Relaxed structures: R-3m Bi2Te3(0001) on P63/mmc LaSeF(10-12)

6 cells of Bi2Te3(0001) on 2 of LaSeF(10-12), with [1-210] along [1-210]; the film is strained by −4.0% and −4.3% in the plane and +4.7% along its normal. The learned potential PET-MAD placed the film on the substrate, for up to three pairs of terminations. DFT then relaxed up to 6 Å on each side of the interface, with the rest of the substrate held and the rest of the film rigid, and the same atoms of each slab alone.

The interface (36 Bi, 28 F, 28 La, 28 Se and 54 Te atoms), relaxed in r2SCAN+rVV10:
174
Lattice="4.2054 0 0 0 21.9254 0 0 0 64" pbc="T T F"
F 2.107 9.999 6.946
F 2.107 20.962 6.946
Se 2.1 2.071 7.411
Se 2.1 13.034 7.411
La 0 4.221 7.454
La 0 15.184 7.454
Se 4.202 7.38 7.634
Se 4.202 18.342 7.634
F 2.102 5.147 7.878
La 0.004 10.403 7.898
F 2.102 16.109 7.878
La 0.004 21.366 7.898
F 0.003 1.192 9.709
La 2.103 6.835 9.728
F 0.003 12.155 9.709
La 2.103 17.798 9.728
Se 2.104 9.865 10.243
Se 2.104 20.828 10.243
Se 4.2 4.351 10.304
Se 4.2 15.313 10.304
La 2.106 1.96 10.68
La 2.106 12.922 10.68
F 0.003 7.522 10.771
F 0.003 18.485 10.771
F 2.103 3.621 12.53
La 0 9.102 12.53
F 2.103 14.584 12.53
La 0 20.065 12.53
Se 0 1.283 12.983
Se 2.103 6.765 12.983
Se 0 12.246 12.983
Se 2.103 17.728 12.983
La 0 4.428 13.437
F 2.103 9.909 13.437
La 0 15.39 13.437
F 2.103 20.872 13.437
La 2.103 0.559 15.252
F 0 6.041 15.252
La 2.103 11.522 15.252
F 0 17.003 15.252
Se 2.103 3.703 15.705
Se 0 9.185 15.705
Se 2.103 14.666 15.705
Se 0 20.147 15.705
F 0 1.366 16.159
La 2.103 6.847 16.159
F 0 12.329 16.159
La 2.103 17.81 16.159
La 0 2.979 17.974
F 2.103 8.46 17.974
La 0 13.942 17.974
F 2.103 19.423 17.974
Se 2.103 0.642 18.427
Se 0 6.123 18.427
Se 2.103 11.604 18.427
Se 0 17.086 18.427
F 2.103 3.786 18.881
La 0 9.267 18.881
F 2.103 14.748 18.881
La 0 20.23 18.881
La 2.115 5.427 20.721
F 0.002 10.842 20.675
La 2.094 16.398 20.694
F 0.001 21.819 20.658
Se 0.01 3.06 21.141
Se 4.2 13.998 21.091
Se 2.111 8.511 21.183
Se 2.098 19.491 21.175
La 2.106 0.654 21.646
F 0.016 6.219 21.675
La 2.104 11.558 21.681
F 4.194 17.188 21.654
F 2.124 2.279 23.527
La 0.016 7.896 23.502
La 4.196 18.89 23.461
F 2.09 13.219 23.555
Se 0.002 0.028 23.782
Se 0.005 10.963 23.837
Se 2.137 5.359 23.925
Se 2.076 16.336 23.878
La 4.187 14.147 23.983
La 0.03 3.164 24.099
F 2.12 8.353 24.497
F 2.093 19.349 24.473
Te 2.432 10.267 27.031
Te 0.346 21.115 27.032
Te 2.388 2.84 27.109
Te 0.298 6.559 27.064
Te 2.48 17.517 27.212
Te 0.381 13.858 27.294
Bi 2.412 7.831 28.805
Bi 2.454 0.365 28.869
Bi 0.327 11.319 28.94
Bi 0.289 4.137 28.971
Bi 0.365 18.796 28.961
Bi 2.486 15.148 29.061
Te 0.342 1.689 31.012
Te 2.416 5.346 30.977
Te 0.316 8.958 31.066
Te 2.435 12.627 31.097
Te 0.359 16.315 31.1
Te 2.463 19.972 31.104
Bi 2.445 2.907 33.186
Bi 0.343 6.561 33.186
Bi 2.445 10.215 33.186
Bi 0.343 13.87 33.186
Bi 2.445 17.524 33.186
Bi 0.343 21.178 33.186
Te 2.442 0.473 34.994
Te 0.339 4.127 34.994
Te 2.442 7.781 34.994
Te 0.339 11.436 34.994
Te 2.442 15.09 34.994
Te 0.339 18.744 34.994
Te 0.346 1.685 38.154
Te 2.448 5.339 38.154
Te 0.346 8.993 38.154
Te 2.448 12.648 38.154
Te 0.346 16.302 38.154
Te 2.448 19.956 38.154
Bi 2.451 2.904 39.958
Bi 0.348 6.558 39.958
Bi 2.451 10.213 39.958
Bi 0.348 13.867 39.958
Bi 2.451 17.521 39.958
Bi 0.348 21.175 39.958
Te 2.445 0.469 42.083
Te 0.343 4.123 42.083
Te 2.445 7.777 42.083
Te 0.343 11.432 42.083
Te 2.445 15.086 42.083
Te 0.343 18.74 42.083
Bi 0.343 1.689 44.207
Bi 2.445 5.343 44.207
Bi 0.343 8.997 44.207
Bi 2.445 12.651 44.207
Bi 0.343 16.306 44.207
Bi 2.445 19.96 44.207
Te 2.442 2.909 46.014
Te 0.339 6.563 46.014
Te 2.442 10.218 46.014
Te 0.339 13.872 46.014
Te 2.442 17.526 46.014
Te 0.339 21.18 46.014
Te 2.448 0.467 49.175
Te 0.346 4.121 49.175
Te 2.448 7.775 49.175
Te 0.346 11.43 49.175
Te 2.448 15.084 49.175
Te 0.346 18.738 49.175
Bi 0.348 1.686 50.978
Bi 2.451 5.34 50.978
Bi 0.348 8.995 50.978
Bi 2.451 12.649 50.978
Bi 0.348 16.303 50.978
Bi 2.451 19.957 50.978
Te 2.449 2.909 53.098
Te 0.346 6.563 53.098
Te 2.449 10.217 53.098
Te 0.346 13.872 53.098
Te 2.449 17.526 53.098
Te 0.346 21.18 53.098
Bi 2.452 0.477 55.24
Bi 0.349 4.131 55.24
Bi 2.452 7.785 55.24
Bi 0.349 11.439 55.24
Bi 2.452 15.093 55.24
Bi 0.349 18.748 55.24
Te 0.347 1.699 57.039
Te 2.449 5.353 57.039
Te 0.347 9.008 57.039
Te 2.449 12.662 57.039
Te 0.347 16.316 57.039
Te 2.449 19.97 57.039

The strained slab of R-3m Bi2Te3(0001) alone (36 Bi and 54 Te atoms), relaxed in r2SCAN+rVV10:
90
Lattice="4.2054 0 0 0 21.9254 0 0 0 43.2" pbc="T T F"
Te 2.452 2.887 6.647
Te 0.35 6.541 6.644
Te 2.454 10.192 6.647
Te 0.349 13.845 6.647
Te 2.451 17.504 6.647
Te 0.351 21.157 6.646
Bi 2.454 0.452 8.443
Bi 0.346 4.106 8.443
Bi 2.454 7.76 8.444
Bi 0.351 11.412 8.444
Bi 2.453 15.07 8.444
Bi 0.35 18.725 8.444
Te 0.349 1.674 10.582
Te 2.451 5.328 10.584
Te 0.348 8.981 10.583
Te 2.45 12.636 10.582
Te 0.346 16.291 10.583
Te 2.452 19.943 10.582
Bi 2.451 2.892 12.703
Bi 0.348 6.546 12.703
Bi 2.451 10.2 12.703
Bi 0.348 13.854 12.703
Bi 2.451 17.509 12.703
Bi 0.348 21.163 12.703
Te 2.447 0.458 14.511
Te 0.345 4.112 14.511
Te 2.447 7.766 14.511
Te 0.345 11.421 14.511
Te 2.447 15.075 14.511
Te 0.345 18.729 14.511
Te 0.351 1.67 17.671
Te 2.454 5.324 17.671
Te 0.351 8.979 17.671
Te 2.454 12.633 17.671
Te 0.351 16.287 17.671
Te 2.454 19.941 17.671
Bi 2.456 2.889 19.475
Bi 0.354 6.543 19.475
Bi 2.456 10.198 19.475
Bi 0.354 13.852 19.475
Bi 2.456 17.506 19.475
Bi 0.354 21.16 19.475
Te 2.451 0.454 21.599
Te 0.348 4.108 21.599
Te 2.451 7.762 21.599
Te 0.348 11.417 21.599
Te 2.451 15.071 21.599
Te 0.348 18.725 21.599
Bi 0.348 1.674 23.723
Bi 2.451 5.328 23.723
Bi 0.348 8.982 23.723
Bi 2.451 12.636 23.723
Bi 0.348 16.291 23.723
Bi 2.451 19.945 23.723
Te 2.447 2.894 25.531
Te 0.345 6.548 25.531
Te 2.447 10.203 25.531
Te 0.345 13.857 25.531
Te 2.447 17.511 25.531
Te 0.345 21.165 25.531
Te 2.454 0.452 28.691
Te 0.351 4.106 28.691
Te 2.454 7.76 28.691
Te 0.351 11.415 28.691
Te 2.454 15.069 28.691
Te 0.351 18.723 28.691
Bi 0.354 1.671 30.495
Bi 2.456 5.325 30.495
Bi 0.354 8.98 30.495
Bi 2.456 12.634 30.495
Bi 0.354 16.288 30.495
Bi 2.456 19.942 30.495
Te 2.455 2.894 32.615
Te 0.352 6.548 32.615
Te 2.455 10.203 32.615
Te 0.352 13.857 32.615
Te 2.455 17.511 32.615
Te 0.352 21.165 32.615
Bi 2.458 0.462 34.757
Bi 0.355 4.116 34.757
Bi 2.458 7.77 34.757
Bi 0.355 11.424 34.757
Bi 2.458 15.078 34.757
Bi 0.355 18.733 34.757
Te 0.352 1.684 36.556
Te 2.455 5.338 36.556
Te 0.352 8.993 36.556
Te 2.455 12.647 36.556
Te 0.352 16.301 36.556
Te 2.455 19.955 36.556
